Relaxed structures from a DFT study of these cases:
- tricarbonyl(cycloheptatriene)molybdenum adsorbed on a full inhibitor layer of acetylacetone (enol) (bound by Hacac + OH* → C5H7O2* + H2O; 3.6 per nm²) on amorphous Al2O3 with 7.2 OH per nm²
- the reaction [C5H7O2]* + Mo(cht)(CO)3 → [C5H7O2]Mo(cht)(CO)2* + CO (Mo(cht)(CO)3 = tricarbonyl(cycloheptatriene)molybdenum) at a full inhibitor layer of acetylacetone (enol) (bound by Hacac + OH* → C5H7O2* + H2O; 3.6 per nm²) on amorphous Al2O3 with 7.2 OH per nm²
- the reaction Mo(cht)(CO)3 → Mo(cht)(CO)2* + CO (Mo(cht)(CO)3 = tricarbonyl(cycloheptatriene)molybdenum) at a full inhibitor layer of acetylacetone (enol) (bound by Hacac + OH* → C5H7O2* + H2O; 3.6 per nm²) on amorphous Al2O3 with 7.2 OH per nm²
- tricarbonyl(cycloheptatriene)molybdenum adsorbed on a full inhibitor layer of acetylacetone (enol) (bound by Hacac + OH* → C5H7O2* + H2O; 3.6 per nm²), less one molecule per cell, on amorphous Al2O3 with 7.2 OH per nm²
- the reaction Mo(cht)(CO)3 → Mo(cht)(CO)2* + CO (Mo(cht)(CO)3 = tricarbonyl(cycloheptatriene)molybdenum) at a full inhibitor layer of acetylacetone (enol) (bound by Hacac + OH* → C5H7O2* + H2O; 3.6 per nm²), less one molecule per cell, on amorphous Al2O3 with 7.2 OH per nm²
- the reaction [C5H7O2]* + Mo(cht)(CO)3 → [C5H7O2]Mo(cht)(CO)2* + CO (Mo(cht)(CO)3 = tricarbonyl(cycloheptatriene)molybdenum) at a full inhibitor layer of acetylacetone (enol) (bound by Hacac + OH* → C5H7O2* + H2O; 3.6 per nm²), less one molecule per cell, on amorphous Al2O3 with 7.2 OH per nm²

They can include metastable forms and reference structures, such as a clean host or a free molecule. Learned potentials proposed many of the starting structures, and made any amorphous part.

A slab (Al36C24H40MoO66), relaxed in r2SCAN+rVV10 with the first 52 atoms held:
167
Lattice="10.3634 0 0 -0.0736 10.699 0 0 0 32.5" pbc="T T F"
H 0.559 4.656 6
H 9.607 0.713 6.199
H 5.632 10.403 6.731
O 0.467 5.129 6.829
O 9.748 10.666 6.761
H 9.216 6.821 7.071
O 5.081 10.394 7.52
H 5.85 3.325 7.611
H 1.074 0.032 7.696
O 8.667 6.339 7.703
O 9.895 2.857 7.856
O 7.309 9.059 7.923
O 7.394 1.112 8.008
O 5.21 2.731 8.013
O 2.407 3.369 8.13
Al 9.449 4.684 8.081
Al 1.776 5.05 8.104
O 2.843 6.349 8.106
Al 8.641 10.293 8.097
O 1.708 0.529 8.281
Al 1.059 2.227 8.485
Al 5.694 1.061 8.626
O 7.882 4.029 8.639
O 9.609 8.793 8.656
Al 8.473 2.212 8.85
Al 5.698 9.097 8.78
Al 8.071 7.672 8.858
O 3.776 9.044 9.201
Al 3.864 3.176 9.336
O 0.419 4.942 9.326
O 9.387 0.712 9.424
Al 3.141 7.388 9.432
O 4.031 1.361 9.509
O 6.329 7.542 9.528
Al 2.936 10.63 9.5
O 5.972 10.427 9.972
Al 6.879 4.149 10.114
O 0.801 2.328 10.245
O 5.134 4.168 10.174
Al 10.305 8.272 10.16
O 1.593 7.613 10.329
O 9.011 7.104 10.36
O 7.605 2.534 10.503
O 2.728 4.054 10.619
Al 0.226 0.58 10.739
O 4.096 6.629 10.674
Al 0.954 4.024 10.781
O 1.936 10.629 10.955
O 7.274 5.504 11.122
Al 5.875 6.843 11.183
O 9.971 9.604 11.252
Al 4.009 4.947 11.604
Al 5.881 10.118 11.64
Al 8.891 5.945 11.729
O 10.035 4.53 11.954
Al 8.019 1.821 12.085
Al 2.001 7.257 12.068
O 9.734 1.315 12.214
O 6.404 8.458 12.203
O 6.839 0.607 12.549
O 4.378 10.513 12.508
O 2.485 5.64 12.551
O 5.224 5.981 12.61
O 0.262 7.38 12.608
O 4.523 3.542 12.734
Al 2.539 10.392 12.681
Al 10.098 9.084 12.896
O 2.719 8.533 13.062
O 7.705 3.135 13.205
O 2.298 1.397 13.34
O 8.605 5.914 13.575
O 0.848 10.211 13.556
Al 0.311 1.164 13.746
Al 6.031 3.311 13.743
Al 3.509 2.556 13.795
Al 9.574 4.326 13.81
Al 7.115 8.494 13.891
Al 5.393 0.214 14.026
O 8.869 8.513 13.998
Al 2.28 5.314 14.279
Al 5.157 6.139 14.313
O 0.254 2.877 14.394
Al 9.979 6.979 14.397
O 5.087 1.89 14.472
O 0.562 5.463 14.49
H 1.225 3.229 14.635
O 6.723 10.019 14.729
O 2.601 3.689 14.764
O 6.013 4.676 14.839
O 6.518 7.141 14.816
O 3.494 6.538 14.864
Al 2.876 8.307 14.931
O 4.002 9.887 14.936
O 9.285 0.908 14.968
O 0.984 8.045 15.116
Al 7.535 5.579 15.348
O 8.664 4.132 15.425
H 0.636 8.686 15.752
Al 7.954 0.02 15.938
H 2.126 1.43 15.909
Al 9.189 2.504 15.853
H 4.146 9.889 15.898
O 9.075 6.615 16.065
H 0.852 0.312 16.427
O 7.709 1.726 16.564
O 3.043 8.509 16.72
C 1.641 0.978 16.78
H 1.237 6.79 16.929
O 9.145 9.748 16.858
H 0.903 5.058 17.003
O 6.744 5.766 17.043
C 9.548 6.214 17.24
H 3.226 7.691 17.185
O 6.555 10.196 17.229
H 2.393 0.396 17.31
O 10.292 2.584 17.284
H 7.273 1.942 17.401
C 0.646 6.032 17.434
C 1.052 2.061 17.633
H 0.808 8.741 17.98
C 9.138 9.437 18.118
C 7.309 5.868 18.164
C 8.708 5.941 18.294
C 6.733 9.771 18.412
H 0.877 6 18.496
C 1.798 2.49 18.726
C 0.108 9.137 18.716
H 4.691 9.27 18.691
H 2.799 2.081 18.777
C 7.997 9.417 18.906
H 5.454 6.285 19.098
H 0.529 10.078 19.085
O 7.021 2.253 19.231
H 9.152 5.74 19.258
C 5.515 9.69 19.273
C 6.42 5.856 19.363
H 5.304 0.011 19.551
H 0.025 8.47 19.572
C 1.474 3.434 19.719
H 6.261 4.817 19.665
H 8.097 9.129 19.942
C 7.844 2.586 20.012
O 0.32 3.881 19.971
H 3.584 3.594 20.247
H 6.865 6.394 20.199
H 5.682 9.114 20.182
H 2.594 5.043 20.546
C 2.608 3.951 20.571
C 9.658 1.269 21.215
O 9.89 0.132 21.285
Mo 9.105 3.142 21.32
H 2.435 3.654 21.608
H 8.616 6.235 21.788
H 6.669 4.934 22.018
H 0.47 5.59 22.243
C 8.737 5.282 22.291
C 7.573 4.5 22.433
H 6.488 2.693 22.715
C 10.075 4.945 22.678
C 7.449 3.166 22.892
C 8.525 2.376 23.345
C 0.166 3.858 23.376
H 8.287 1.33 23.515
H 1.24 3.748 23.469
C 9.668 2.924 24.18
H 10.281 2.088 24.518
H 9.288 3.423 25.083
